Relaxed crystal structures

Zn8Ti7GeN16 (P1), relaxed in r2SCANh:
{"group": "P1", "cell": {"a": 7.658, "b": 8.306, "c": 8.319, "alpha": 77.25, "beta": 115.09, "gamma": 64.94}, "sites": [["Zn", "1a", 0.9135, 0.1058, 0.0181], ["Zn", "1a", 0.0852, 0.1443, 0.7288], ["Zn", "1a", 0.5881, 0.7653, 0.8562], ["Zn", "1a", 0.4166, 0.4789, 0.8969], ["Zn", "1a", 0.915, 0.6028, 0.5176], ["Zn", "1a", 0.0859, 0.6424, 0.2311], ["Zn", "1a", 0.5881, 0.2667, 0.3553], ["Zn", "1a", 0.4105, 0.9827, 0.3917], ["Ge", "1a", 0.917, 0.3516, 0.2721], ["Ti", "1a", 0.0826, 0.8956, 0.4775], ["Ti", "1a", 0.5823, 0.5212, 0.603], ["Ti", "1a", 0.419, 0.7265, 0.1455], ["Ti", "1a", 0.9172, 0.8534, 0.7707], ["Ti", "1a", 0.0818, 0.3955, 0.9783], ["Ti", "1a", 0.5829, 0.0205, 0.1027], ["Ti", "1a", 0.4151, 0.2276, 0.6429], ["N", "1a", 0.9297, 0.6575, 0.9552], ["N", "1a", 0.0716, 0.7225, 0.662], ["N", "1a", 0.5674, 0.3372, 0.7738], ["N", "1a", 0.4292, 0.0422, 0.8403], ["N", "1a", 0.9091, 0.4151, 0.7193], ["N", "1a", 0.0921, 0.9385, 0.9239], ["N", "1a", 0.6016, 0.5669, 0.0661], ["N", "1a", 0.4085, 0.7809, 0.5827], ["N", "1a", 0.9276, 0.1618, 0.4517], ["N", "1a", 0.0653, 0.2267, 0.1639], ["N", "1a", 0.5701, 0.8365, 0.276], ["N", "1a", 0.429, 0.5434, 0.3407], ["N", "1a", 0.9099, 0.9152, 0.2188], ["N", "1a", 0.0845, 0.437, 0.4183], ["N", "1a", 0.5906, 0.0744, 0.5591], ["N", "1a", 0.409, 0.2787, 0.0836]]}

Zn8CrTi7N16 (P1), relaxed in r2SCANh:
{"group": "P1", "cell": {"a": 7.652, "b": 8.303, "c": 8.316, "alpha": 77.11, "beta": 115, "gamma": 65.06}, "sites": [["Zn", "1a", 0.9135, 0.1058, 0.0181], ["Zn", "1a", 0.0868, 0.146, 0.7294], ["Zn", "1a", 0.59, 0.7653, 0.8575], ["Zn", "1a", 0.4154, 0.4801, 0.8956], ["Zn", "1a", 0.9145, 0.6039, 0.5184], ["Zn", "1a", 0.0862, 0.6431, 0.2315], ["Zn", "1a", 0.5886, 0.2693, 0.3542], ["Zn", "1a", 0.4127, 0.9827, 0.3943], ["Cr", "1a", 0.917, 0.3536, 0.2711], ["Ti", "1a", 0.0835, 0.8984, 0.4763], ["Ti", "1a", 0.5833, 0.5211, 0.6042], ["Ti", "1a", 0.4204, 0.7268, 0.1463], ["Ti", "1a", 0.9188, 0.8547, 0.7706], ["Ti", "1a", 0.0823, 0.396, 0.9803], ["Ti", "1a", 0.5835, 0.0216, 0.1035], ["Ti", "1a", 0.4151, 0.2279, 0.6427], ["N", "1a", 0.9307, 0.6588, 0.9553], ["N", "1a", 0.0721, 0.7242, 0.6612], ["N", "1a", 0.568, 0.3368, 0.7748], ["N", "1a", 0.4311, 0.0417, 0.8422], ["N", "1a", 0.9103, 0.4154, 0.7212], ["N", "1a", 0.0936, 0.9392, 0.925], ["N", "1a", 0.601, 0.5676, 0.066], ["N", "1a", 0.4112, 0.78, 0.5848], ["N", "1a", 0.9298, 0.1628, 0.4525], ["N", "1a", 0.0662, 0.2257, 0.1661], ["N", "1a", 0.5705, 0.8377, 0.277], ["N", "1a", 0.4291, 0.5442, 0.3418], ["N", "1a", 0.9103, 0.9153, 0.2192], ["N", "1a", 0.085, 0.4373, 0.4198], ["N", "1a", 0.5926, 0.0754, 0.5596], ["N", "1a", 0.4087, 0.2801, 0.084]]}

Zn8Ti7OsN16 (P1), relaxed in r2SCANh:
{"group": "P1", "cell": {"a": 7.626, "b": 8.335, "c": 8.261, "alpha": 75.66, "beta": 113.78, "gamma": 65.61}, "sites": [["Zn", "1a", 0.9135, 0.1058, 0.0181], ["Zn", "1a", 0.0822, 0.1591, 0.722], ["Zn", "1a", 0.5734, 0.7875, 0.851], ["Zn", "1a", 0.4089, 0.4886, 0.897], ["Zn", "1a", 0.9176, 0.6134, 0.5271], ["Zn", "1a", 0.0978, 0.6572, 0.2448], ["Zn", "1a", 0.6046, 0.2745, 0.3609], ["Zn", "1a", 0.4309, 0.9793, 0.4072], ["Os", "1a", 0.9254, 0.3934, 0.2369], ["Ti", "1a", 0.0825, 0.9138, 0.4799], ["Ti", "1a", 0.5872, 0.5287, 0.6107], ["Ti", "1a", 0.419, 0.7361, 0.1474], ["Ti", "1a", 0.9202, 0.8513, 0.787], ["Ti", "1a", 0.0881, 0.3959, 0.989], ["Ti", "1a", 0.5862, 0.03, 0.1104], ["Ti", "1a", 0.4234, 0.2343, 0.6506], ["N", "1a", 0.9274, 0.6522, 0.9817], ["N", "1a", 0.0701, 0.7331, 0.6704], ["N", "1a", 0.573, 0.3412, 0.7857], ["N", "1a", 0.4303, 0.0524, 0.8497], ["N", "1a", 0.9127, 0.42, 0.7284], ["N", "1a", 0.0922, 0.9422, 0.9261], ["N", "1a", 0.5885, 0.5813, 0.0613], ["N", "1a", 0.412, 0.7848, 0.5907], ["N", "1a", 0.9361, 0.1825, 0.4411], ["N", "1a", 0.0884, 0.2021, 0.1723], ["N", "1a", 0.5782, 0.8374, 0.2845], ["N", "1a", 0.4375, 0.5468, 0.3512], ["N", "1a", 0.9113, 0.9229, 0.2286], ["N", "1a", 0.0994, 0.4456, 0.4343], ["N", "1a", 0.6032, 0.0752, 0.5707], ["N", "1a", 0.4119, 0.2843, 0.0951]]}

Zn8Ti6GeOsN16 (P1), no spin, relaxed in r2SCANh:
{"group": "P1", "cell": {"a": 7.682, "b": 8.294, "c": 8.353, "alpha": 77.36, "beta": 115.17, "gamma": 64.91}, "sites": [["Zn", "1a", 0.9135, 0.1058, 0.0181], ["Zn", "1a", 0.087, 0.149, 0.7347], ["Zn", "1a", 0.5879, 0.7724, 0.8552], ["Zn", "1a", 0.4091, 0.4828, 0.8937], ["Zn", "1a", 0.916, 0.6059, 0.5234], ["Zn", "1a", 0.0885, 0.6482, 0.2334], ["Zn", "1a", 0.5855, 0.2703, 0.3565], ["Zn", "1a", 0.4188, 0.9806, 0.3979], ["Os", "1a", 0.9181, 0.3588, 0.2629], ["Ti", "1a", 0.0815, 0.903, 0.4795], ["Ti", "1a", 0.5848, 0.5254, 0.6076], ["Ti", "1a", 0.4172, 0.7305, 0.148], ["Ti", "1a", 0.9196, 0.8529, 0.7749], ["Ge", "1a", 0.0856, 0.3974, 0.9796], ["Ti", "1a", 0.5833, 0.0242, 0.1063], ["Ti", "1a", 0.4203, 0.229, 0.6494], ["N", "1a", 0.9351, 0.6516, 0.9617], ["N", "1a", 0.0702, 0.7281, 0.6626], ["N", "1a", 0.5701, 0.3417, 0.7776], ["N", "1a", 0.4313, 0.0455, 0.8459], ["N", "1a", 0.9151, 0.4196, 0.7285], ["N", "1a", 0.0924, 0.94, 0.9263], ["N", "1a", 0.5885, 0.5767, 0.0583], ["N", "1a", 0.4098, 0.7852, 0.5849], ["N", "1a", 0.9285, 0.1646, 0.4602], ["N", "1a", 0.0776, 0.2214, 0.1577], ["N", "1a", 0.5743, 0.838, 0.2791], ["N", "1a", 0.4326, 0.5461, 0.3466], ["N", "1a", 0.9071, 0.923, 0.2193], ["N", "1a", 0.0929, 0.4406, 0.4271], ["N", "1a", 0.5953, 0.0747, 0.5644], ["N", "1a", 0.4001, 0.2876, 0.0822]]}

Zn8CrTi7N16 (P1), relaxed in r2SCAN:
{"group": "P1", "cell": {"a": 7.664, "b": 8.311, "c": 8.326, "alpha": 77.22, "beta": 115.06, "gamma": 65.01}, "sites": [["Zn", "1a", 0.9135, 0.1058, 0.0181], ["Zn", "1a", 0.0873, 0.1457, 0.7298], ["Zn", "1a", 0.5905, 0.7651, 0.8578], ["Zn", "1a", 0.4154, 0.48, 0.8956], ["Zn", "1a", 0.9146, 0.6039, 0.5186], ["Zn", "1a", 0.0866, 0.6428, 0.2317], ["Zn", "1a", 0.5889, 0.2691, 0.3544], ["Zn", "1a", 0.4128, 0.9826, 0.3943], ["Cr", "1a", 0.9169, 0.3535, 0.271], ["Ti", "1a", 0.084, 0.8985, 0.4764], ["Ti", "1a", 0.5838, 0.521, 0.6043], ["Ti", "1a", 0.4206, 0.7269, 0.1462], ["Ti", "1a", 0.9188, 0.8549, 0.7704], ["Ti", "1a", 0.0827, 0.3959, 0.9806], ["Ti", "1a", 0.584, 0.0215, 0.1036], ["Ti", "1a", 0.4149, 0.2281, 0.6424], ["N", "1a", 0.9303, 0.6594, 0.9555], ["N", "1a", 0.0731, 0.7233, 0.6613], ["N", "1a", 0.5688, 0.3367, 0.7756], ["N", "1a", 0.4307, 0.0414, 0.8417], ["N", "1a", 0.9112, 0.4152, 0.7207], ["N", "1a", 0.0932, 0.9404, 0.9246], ["N", "1a", 0.601, 0.5677, 0.065], ["N", "1a", 0.4122, 0.7806, 0.585], ["N", "1a", 0.9294, 0.1636, 0.4526], ["N", "1a", 0.0667, 0.2251, 0.1664], ["N", "1a", 0.5714, 0.8376, 0.2778], ["N", "1a", 0.4287, 0.544, 0.3413], ["N", "1a", 0.9113, 0.9151, 0.2186], ["N", "1a", 0.0841, 0.4384, 0.4189], ["N", "1a", 0.5922, 0.0759, 0.5583], ["N", "1a", 0.4096, 0.2807, 0.0842]]}

Zn8Ti7TcN16 (P1), relaxed in r2SCAN:
{"group": "P1", "cell": {"a": 7.709, "b": 8.302, "c": 8.381, "alpha": 77.16, "beta": 115.09, "gamma": 65.05}, "sites": [["Zn", "1a", 0.9135, 0.1058, 0.0181], ["Zn", "1a", 0.088, 0.1481, 0.7377], ["Zn", "1a", 0.587, 0.7703, 0.8547], ["Zn", "1a", 0.4098, 0.4814, 0.8907], ["Zn", "1a", 0.9143, 0.6069, 0.5185], ["Zn", "1a", 0.0866, 0.6478, 0.233], ["Zn", "1a", 0.5828, 0.2716, 0.3558], ["Zn", "1a", 0.4168, 0.9808, 0.3953], ["Tc", "1a", 0.916, 0.3524, 0.2687], ["Ti", "1a", 0.081, 0.9032, 0.4773], ["Ti", "1a", 0.5819, 0.5257, 0.6037], ["Ti", "1a", 0.4177, 0.7303, 0.1458], ["Ti", "1a", 0.9181, 0.8562, 0.7716], ["Ti", "1a", 0.0834, 0.4013, 0.9765], ["Ti", "1a", 0.5845, 0.023, 0.1051], ["Ti", "1a", 0.4202, 0.2267, 0.6479], ["N", "1a", 0.9278, 0.6626, 0.9582], ["N", "1a", 0.0707, 0.7258, 0.6616], ["N", "1a", 0.5715, 0.3387, 0.7768], ["N", "1a", 0.4294, 0.0435, 0.8443], ["N", "1a", 0.9076, 0.4216, 0.7184], ["N", "1a", 0.0925, 0.9408, 0.9268], ["N", "1a", 0.5894, 0.5718, 0.0579], ["N", "1a", 0.4089, 0.7853, 0.5847], ["N", "1a", 0.927, 0.1633, 0.4656], ["N", "1a", 0.0753, 0.2227, 0.1603], ["N", "1a", 0.5729, 0.8375, 0.2782], ["N", "1a", 0.4272, 0.5471, 0.3421], ["N", "1a", 0.909, 0.9205, 0.2194], ["N", "1a", 0.0928, 0.4376, 0.4262], ["N", "1a", 0.5924, 0.0749, 0.5602], ["N", "1a", 0.4114, 0.2823, 0.0857]]}

Zn8RhTi7N16 (P1), relaxed in r2SCAN:
{"group": "P1", "cell": {"a": 7.729, "b": 8.301, "c": 8.322, "alpha": 77.23, "beta": 115.16, "gamma": 65.26}, "sites": [["Zn", "1a", 0.9135, 0.1058, 0.0181], ["Zn", "1a", 0.0866, 0.146, 0.7295], ["Zn", "1a", 0.5839, 0.7673, 0.8549], ["Zn", "1a", 0.4047, 0.48, 0.8881], ["Zn", "1a", 0.9139, 0.6022, 0.5173], ["Zn", "1a", 0.0885, 0.6455, 0.2315], ["Zn", "1a", 0.5869, 0.2689, 0.3535], ["Zn", "1a", 0.4249, 0.9729, 0.3997], ["Rh", "1a", 0.9064, 0.3662, 0.2566], ["Ti", "1a", 0.0832, 0.8993, 0.4753], ["Ti", "1a", 0.5845, 0.5195, 0.6055], ["Ti", "1a", 0.4121, 0.7309, 0.1444], ["Ti", "1a", 0.9179, 0.8517, 0.772], ["Ti", "1a", 0.0856, 0.393, 0.9812], ["Ti", "1a", 0.5848, 0.0207, 0.1035], ["Ti", "1a", 0.4201, 0.2237, 0.6444], ["N", "1a", 0.9262, 0.6557, 0.9577], ["N", "1a", 0.068, 0.7258, 0.6576], ["N", "1a", 0.5708, 0.3342, 0.778], ["N", "1a", 0.428, 0.0416, 0.8412], ["N", "1a", 0.9097, 0.4148, 0.7202], ["N", "1a", 0.0864, 0.9429, 0.9218], ["N", "1a", 0.5674, 0.5832, 0.0475], ["N", "1a", 0.4102, 0.779, 0.5836], ["N", "1a", 0.9229, 0.1659, 0.4516], ["N", "1a", 0.0886, 0.2091, 0.1731], ["N", "1a", 0.5761, 0.8342, 0.2778], ["N", "1a", 0.4281, 0.5423, 0.3428], ["N", "1a", 0.9097, 0.9168, 0.2177], ["N", "1a", 0.0959, 0.4388, 0.4253], ["N", "1a", 0.5973, 0.0709, 0.5608], ["N", "1a", 0.4084, 0.2797, 0.083]]}

ZnGeN2 (Pna21), no spin, relaxed in r2SCANh:
{"group": "Pna2_1", "cell": {"a": 5.435, "b": 6.415, "c": 5.173}, "sites": [["Zn", "4a", 0.0837, 0.1245, 0], ["Ge", "4a", 0.0766, 0.6255, -0.0011], ["N", "4a", 0.0656, 0.6096, 0.6405], ["N", "4a", 0.0983, 0.1409, 0.6061]]}

Zn8Ti7VN16 (P1), relaxed in r2SCANh:
{"group": "P1", "cell": {"a": 7.666, "b": 8.302, "c": 8.316, "alpha": 77.03, "beta": 114.96, "gamma": 65.1}, "sites": [["Zn", "1a", 0.9135, 0.1058, 0.0181], ["Zn", "1a", 0.0848, 0.146, 0.7285], ["Zn", "1a", 0.5889, 0.7654, 0.8564], ["Zn", "1a", 0.4129, 0.4805, 0.8931], ["Zn", "1a", 0.9141, 0.6039, 0.517], ["Zn", "1a", 0.086, 0.6442, 0.231], ["Zn", "1a", 0.586, 0.2694, 0.3536], ["Zn", "1a", 0.413, 0.9813, 0.3942], ["V", "1a", 0.9149, 0.3555, 0.2681], ["Ti", "1a", 0.0815, 0.8989, 0.4757], ["Ti", "1a", 0.5825, 0.5214, 0.6037], ["Ti", "1a", 0.418, 0.7282, 0.1452], ["Ti", "1a", 0.9175, 0.8548, 0.77], ["Ti", "1a", 0.0823, 0.3963, 0.978], ["Ti", "1a", 0.583, 0.0214, 0.1032], ["Ti", "1a", 0.4164, 0.2266, 0.6441], ["N", "1a", 0.929, 0.6586, 0.9551], ["N", "1a", 0.0701, 0.7239, 0.6605], ["N", "1a", 0.5693, 0.336, 0.7756], ["N", "1a", 0.4297, 0.0408, 0.8422], ["N", "1a", 0.9089, 0.4158, 0.7194], ["N", "1a", 0.0917, 0.9394, 0.9247], ["N", "1a", 0.5956, 0.5676, 0.0645], ["N", "1a", 0.4094, 0.7799, 0.5845], ["N", "1a", 0.9271, 0.1625, 0.4524], ["N", "1a", 0.07, 0.2248, 0.1649], ["N", "1a", 0.5709, 0.8366, 0.2768], ["N", "1a", 0.4283, 0.5441, 0.3414], ["N", "1a", 0.9091, 0.9159, 0.2186], ["N", "1a", 0.0894, 0.4357, 0.4212], ["N", "1a", 0.5915, 0.0745, 0.5593], ["N", "1a", 0.4087, 0.2797, 0.0835]]}

Zn8Ti7SiN16 (P1), relaxed in r2SCANh:
{"group": "P1", "cell": {"a": 7.629, "b": 8.273, "c": 8.288, "alpha": 77.26, "beta": 115.1, "gamma": 64.94}, "sites": [["Zn", "1a", 0.9135, 0.1058, 0.0181], ["Zn", "1a", 0.0838, 0.1441, 0.7243], ["Zn", "1a", 0.5917, 0.7593, 0.8602], ["Zn", "1a", 0.4193, 0.4775, 0.8988], ["Zn", "1a", 0.9164, 0.5993, 0.5168], ["Zn", "1a", 0.0849, 0.6379, 0.2319], ["Zn", "1a", 0.5915, 0.2659, 0.3542], ["Zn", "1a", 0.4074, 0.9841, 0.3906], ["Si", "1a", 0.9174, 0.3493, 0.2722], ["Ti", "1a", 0.0819, 0.8982, 0.4747], ["Ti", "1a", 0.5817, 0.5195, 0.6028], ["Ti", "1a", 0.4224, 0.7226, 0.1458], ["Ti", "1a", 0.9184, 0.8521, 0.7699], ["Ti", "1a", 0.0809, 0.3927, 0.9809], ["Ti", "1a", 0.5826, 0.0191, 0.102], ["Ti", "1a", 0.4118, 0.2263, 0.6395], ["N", "1a", 0.9306, 0.6561, 0.9542], ["N", "1a", 0.0728, 0.7221, 0.6601], ["N", "1a", 0.5646, 0.3358, 0.7723], ["N", "1a", 0.4301, 0.0388, 0.8397], ["N", "1a", 0.9098, 0.4125, 0.7205], ["N", "1a", 0.0939, 0.9374, 0.9233], ["N", "1a", 0.6178, 0.5543, 0.0776], ["N", "1a", 0.4097, 0.7794, 0.5838], ["N", "1a", 0.9275, 0.1692, 0.4419], ["N", "1a", 0.0571, 0.2317, 0.1685], ["N", "1a", 0.5694, 0.8352, 0.2764], ["N", "1a", 0.4274, 0.5424, 0.3397], ["N", "1a", 0.9108, 0.9123, 0.2181], ["N", "1a", 0.0768, 0.4299, 0.4114], ["N", "1a", 0.5914, 0.0743, 0.5575], ["N", "1a", 0.408, 0.2774, 0.0834]]}

Zn8Ti7RuN16 (P1), relaxed in r2SCANh:
{"group": "P1", "cell": {"a": 7.681, "b": 8.312, "c": 8.348, "alpha": 77.17, "beta": 115.05, "gamma": 65.07}, "sites": [["Zn", "1a", 0.9135, 0.1058, 0.0181], ["Zn", "1a", 0.0886, 0.1477, 0.7335], ["Zn", "1a", 0.5862, 0.772, 0.854], ["Zn", "1a", 0.4122, 0.4819, 0.8938], ["Zn", "1a", 0.9144, 0.6066, 0.5201], ["Zn", "1a", 0.0889, 0.6467, 0.2338], ["Zn", "1a", 0.5888, 0.2699, 0.3567], ["Zn", "1a", 0.4174, 0.9817, 0.3965], ["Ru", "1a", 0.9151, 0.3587, 0.2659], ["Ti", "1a", 0.0839, 0.8992, 0.4793], ["Ti", "1a", 0.5839, 0.524, 0.605], ["Ti", "1a", 0.4177, 0.7312, 0.1467], ["Ti", "1a", 0.9187, 0.8555, 0.7731], ["Ti", "1a", 0.0841, 0.3991, 0.9791], ["Ti", "1a", 0.585, 0.0235, 0.1053], ["Ti", "1a", 0.4187, 0.2291, 0.6464], ["N", "1a", 0.9303, 0.6601, 0.9587], ["N", "1a", 0.0714, 0.7258, 0.6634], ["N", "1a", 0.5701, 0.3394, 0.7764], ["N", "1a", 0.4312, 0.0454, 0.8441], ["N", "1a", 0.9097, 0.4188, 0.7209], ["N", "1a", 0.0928, 0.9408, 0.9258], ["N", "1a", 0.5885, 0.5779, 0.057], ["N", "1a", 0.4106, 0.783, 0.5842], ["N", "1a", 0.9317, 0.1603, 0.4605], ["N", "1a", 0.0742, 0.2211, 0.1625], ["N", "1a", 0.5725, 0.8391, 0.2777], ["N", "1a", 0.4311, 0.5459, 0.3433], ["N", "1a", 0.9103, 0.9191, 0.2205], ["N", "1a", 0.0915, 0.4415, 0.4259], ["N", "1a", 0.5945, 0.0755, 0.5621], ["N", "1a", 0.4106, 0.2821, 0.0856]]}

Zn8Ti7RuN16 (P1), no spin, relaxed in r2SCANh:
{"group": "P1", "cell": {"a": 7.681, "b": 8.312, "c": 8.348, "alpha": 77.17, "beta": 115.05, "gamma": 65.07}, "sites": [["Zn", "1a", 0.9135, 0.1058, 0.0181], ["Zn", "1a", 0.0886, 0.1477, 0.7335], ["Zn", "1a", 0.5862, 0.772, 0.854], ["Zn", "1a", 0.4122, 0.4819, 0.8938], ["Zn", "1a", 0.9144, 0.6066, 0.5201], ["Zn", "1a", 0.0889, 0.6467, 0.2338], ["Zn", "1a", 0.5888, 0.2699, 0.3567], ["Zn", "1a", 0.4174, 0.9817, 0.3965], ["Ru", "1a", 0.9151, 0.3587, 0.2659], ["Ti", "1a", 0.0839, 0.8992, 0.4793], ["Ti", "1a", 0.5839, 0.524, 0.605], ["Ti", "1a", 0.4177, 0.7312, 0.1467], ["Ti", "1a", 0.9187, 0.8555, 0.7731], ["Ti", "1a", 0.0841, 0.3991, 0.9791], ["Ti", "1a", 0.585, 0.0235, 0.1053], ["Ti", "1a", 0.4187, 0.2291, 0.6464], ["N", "1a", 0.9303, 0.6601, 0.9587], ["N", "1a", 0.0714, 0.7258, 0.6634], ["N", "1a", 0.5701, 0.3394, 0.7764], ["N", "1a", 0.4312, 0.0454, 0.8441], ["N", "1a", 0.9097, 0.4188, 0.7209], ["N", "1a", 0.0928, 0.9408, 0.9258], ["N", "1a", 0.5885, 0.5779, 0.057], ["N", "1a", 0.4106, 0.783, 0.5842], ["N", "1a", 0.9317, 0.1603, 0.4605], ["N", "1a", 0.0742, 0.2211, 0.1625], ["N", "1a", 0.5725, 0.8391, 0.2777], ["N", "1a", 0.4311, 0.5459, 0.3433], ["N", "1a", 0.9103, 0.9191, 0.2205], ["N", "1a", 0.0915, 0.4415, 0.4259], ["N", "1a", 0.5945, 0.0755, 0.5621], ["N", "1a", 0.4106, 0.2821, 0.0856]]}

Zn8Ti7SnN16 (P1), relaxed in r2SCANh:
{"group": "P1", "cell": {"a": 7.709, "b": 8.366, "c": 8.372, "alpha": 77.17, "beta": 115, "gamma": 64.98}, "sites": [["Zn", "1a", 0.9135, 0.1058, 0.0181], ["Zn", "1a", 0.0868, 0.1438, 0.7366], ["Zn", "1a", 0.58, 0.7771, 0.8482], ["Zn", "1a", 0.4106, 0.4826, 0.8929], ["Zn", "1a", 0.9125, 0.6085, 0.519], ["Zn", "1a", 0.0882, 0.6504, 0.2304], ["Zn", "1a", 0.5829, 0.267, 0.3581], ["Zn", "1a", 0.4157, 0.9799, 0.3929], ["Sn", "1a", 0.9159, 0.3561, 0.2711], ["Ti", "1a", 0.0829, 0.8917, 0.4827], ["Ti", "1a", 0.5828, 0.5244, 0.6031], ["Ti", "1a", 0.4127, 0.7331, 0.144], ["Ti", "1a", 0.9142, 0.8557, 0.7721], ["Ti", "1a", 0.0836, 0.3994, 0.974], ["Ti", "1a", 0.5832, 0.0233, 0.1039], ["Ti", "1a", 0.4202, 0.231, 0.6488], ["N", "1a", 0.9278, 0.659, 0.9574], ["N", "1a", 0.0683, 0.723, 0.6657], ["N", "1a", 0.5726, 0.3401, 0.7772], ["N", "1a", 0.4266, 0.0491, 0.8412], ["N", "1a", 0.9076, 0.4191, 0.7169], ["N", "1a", 0.0879, 0.9399, 0.9252], ["N", "1a", 0.5728, 0.5893, 0.0465], ["N", "1a", 0.4056, 0.7836, 0.5804], ["N", "1a", 0.9283, 0.1483, 0.4682], ["N", "1a", 0.0793, 0.2188, 0.1552], ["N", "1a", 0.5716, 0.8379, 0.2748], ["N", "1a", 0.4323, 0.5444, 0.3424], ["N", "1a", 0.9082, 0.9202, 0.2203], ["N", "1a", 0.0988, 0.4482, 0.4309], ["N", "1a", 0.5877, 0.0747, 0.562], ["N", "1a", 0.4111, 0.281, 0.0844]]}

Zn8Ti7MoN16 (P1), relaxed in r2SCANh:
{"group": "P1", "cell": {"a": 7.685, "b": 8.332, "c": 8.351, "alpha": 76.88, "beta": 114.83, "gamma": 65.18}, "sites": [["Zn", "1a", 0.9135, 0.1058, 0.0181], ["Zn", "1a", 0.0872, 0.1471, 0.7335], ["Zn", "1a", 0.582, 0.7759, 0.8515], ["Zn", "1a", 0.4107, 0.484, 0.8933], ["Zn", "1a", 0.9137, 0.6086, 0.5202], ["Zn", "1a", 0.0895, 0.6494, 0.2334], ["Zn", "1a", 0.588, 0.2696, 0.3574], ["Zn", "1a", 0.4183, 0.981, 0.3965], ["Mo", "1a", 0.9169, 0.3616, 0.2652], ["Ti", "1a", 0.0832, 0.8981, 0.4808], ["Ti", "1a", 0.5838, 0.525, 0.6047], ["Ti", "1a", 0.4148, 0.7332, 0.1453], ["Ti", "1a", 0.9167, 0.8552, 0.7741], ["Ti", "1a", 0.0851, 0.3984, 0.9774], ["Ti", "1a", 0.5847, 0.024, 0.1057], ["Ti", "1a", 0.4204, 0.2308, 0.6485], ["N", "1a", 0.929, 0.6577, 0.961], ["N", "1a", 0.0695, 0.7255, 0.6652], ["N", "1a", 0.5722, 0.3401, 0.7786], ["N", "1a", 0.4292, 0.0475, 0.8439], ["N", "1a", 0.9093, 0.4187, 0.7198], ["N", "1a", 0.0896, 0.941, 0.9253], ["N", "1a", 0.5819, 0.5831, 0.0547], ["N", "1a", 0.4092, 0.7833, 0.584], ["N", "1a", 0.9312, 0.1585, 0.4603], ["N", "1a", 0.0771, 0.2194, 0.1603], ["N", "1a", 0.5726, 0.8386, 0.2776], ["N", "1a", 0.4318, 0.5452, 0.3441], ["N", "1a", 0.9097, 0.9195, 0.2214], ["N", "1a", 0.0959, 0.4434, 0.4299], ["N", "1a", 0.5926, 0.0755, 0.5631], ["N", "1a", 0.4115, 0.282, 0.0863]]}

Zn8Ti7SiN16 (P1), relaxed in PBEsol:
{"group": "P1", "cell": {"a": 7.616, "b": 8.244, "c": 8.262, "alpha": 77.4, "beta": 115.15, "gamma": 64.87}, "sites": [["Zn", "1a", 0.9135, 0.1058, 0.0181], ["Zn", "1a", 0.0855, 0.1424, 0.7254], ["Zn", "1a", 0.5926, 0.7587, 0.8604], ["Zn", "1a", 0.419, 0.4774, 0.899], ["Zn", "1a", 0.9166, 0.5992, 0.5167], ["Zn", "1a", 0.0873, 0.6366, 0.2331], ["Zn", "1a", 0.5934, 0.2641, 0.3558], ["Zn", "1a", 0.4071, 0.984, 0.39], ["Si", "1a", 0.9175, 0.3496, 0.2717], ["Ti", "1a", 0.0833, 0.897, 0.4754], ["Ti", "1a", 0.5833, 0.519, 0.6031], ["Ti", "1a", 0.4218, 0.7232, 0.1451], ["Ti", "1a", 0.9185, 0.8518, 0.7699], ["Ti", "1a", 0.0826, 0.3922, 0.9805], ["Ti", "1a", 0.5844, 0.0183, 0.1024], ["Ti", "1a", 0.4125, 0.2265, 0.6397], ["N", "1a", 0.9305, 0.6561, 0.9553], ["N", "1a", 0.0744, 0.7198, 0.6607], ["N", "1a", 0.5665, 0.3355, 0.7742], ["N", "1a", 0.43, 0.038, 0.8392], ["N", "1a", 0.9119, 0.4115, 0.7194], ["N", "1a", 0.0927, 0.9393, 0.9228], ["N", "1a", 0.6163, 0.5553, 0.0752], ["N", "1a", 0.4114, 0.7801, 0.5842], ["N", "1a", 0.9274, 0.1693, 0.4429], ["N", "1a", 0.0588, 0.2301, 0.1682], ["N", "1a", 0.5709, 0.8348, 0.2779], ["N", "1a", 0.4276, 0.5413, 0.3392], ["N", "1a", 0.9133, 0.9113, 0.2177], ["N", "1a", 0.0769, 0.4316, 0.4112], ["N", "1a", 0.5909, 0.0742, 0.556], ["N", "1a", 0.4105, 0.2775, 0.0844]]}
